Relaxed crystal structures

Na5AsS4Br2 (Amm2), relaxed in r2SCAN+rVV10:
{"group": "Amm2", "cell": {"a": 8.352, "b": 10.597, "c": 6.833}, "sites": [["Na", "2a", 0, 0, 0], ["Na", "8f", 0.2665, 0.1921, 0.4782], ["As", "2b", 0.5, 0, -0.0111], ["S", "4c", 0.2913, 0, 0.179], ["S", "4e", 0.5, 0.1641, 0.7972], ["Br", "4d", 0, 0.195, 0.7316]]}

Li5AsS4Br2 (Amm2), relaxed in r2SCAN+rVV10:
{"group": "Amm2", "cell": {"a": 7.41, "b": 10.638, "c": 6.116}, "sites": [["Li", "2a", 0, 0, 0], ["Li", "8f", 0.2648, 0.189, 0.4792], ["As", "2b", 0.5, 0, 0.0243], ["S", "4c", 0.264, 0, 0.2367], ["S", "4e", 0.5, 0.1665, 0.8147], ["Br", "4d", 0, 0.1727, 0.7352]]}

Na5AsSe4Br2 (Amm2), relaxed in r2SCAN+rVV10:
{"group": "Amm2", "cell": {"a": 8.533, "b": 11.154, "c": 7.031}, "sites": [["Na", "2a", 0, 0, 0], ["Na", "8f", 0.2557, 0.197, 0.5085], ["As", "2b", 0.5, 0, 0.022], ["Se", "4c", 0.2802, 0, 0.2175], ["Se", "4e", 0.5, 0.1669, 0.8232], ["Br", "4d", 0, 0.1964, 0.7638]]}

K5AsS4Br2 (Amm2), relaxed in r2SCAN+rVV10:
{"group": "Amm2", "cell": {"a": 9.571, "b": 10.549, "c": 7.632}, "sites": [["K", "2a", 0, 0, 0], ["K", "8f", 0.2682, 0.194, 0.4713], ["As", "2b", 0.5, 0, -0.054], ["S", "4c", 0.3145, 0, 0.112], ["S", "4e", 0.5, 0.1643, 0.7743], ["Br", "4d", 0, 0.2282, 0.7246]]}

Li5AsSe4Br2 (Amm2), relaxed in r2SCAN+rVV10:
{"group": "Amm2", "cell": {"a": 7.651, "b": 11.122, "c": 6.265}, "sites": [["Li", "2a", 0, 0, 0], ["Li", "8f", 0.2534, 0.1939, 0.4993], ["As", "2b", 0.5, 0, 0.9509], ["Se", "4c", 0.2526, 0, 0.7339], ["Se", "4e", 0.5, 0.1698, 0.1714], ["Br", "4d", 0, 0.1734, 0.2416]]}

Rb5AsS4Br2 (Amm2), relaxed in r2SCAN+rVV10:
{"group": "Amm2", "cell": {"a": 9.966, "b": 10.914, "c": 7.925}, "sites": [["Rb", "2a", 0, 0, 0], ["Rb", "8f", 0.27, 0.19, 0.4745], ["As", "2b", 0.5, 0, -0.0531], ["S", "4c", 0.3213, 0, 0.1059], ["S", "4e", 0.5, 0.1587, 0.7812], ["Br", "4d", 0, 0.2338, 0.7278]]}
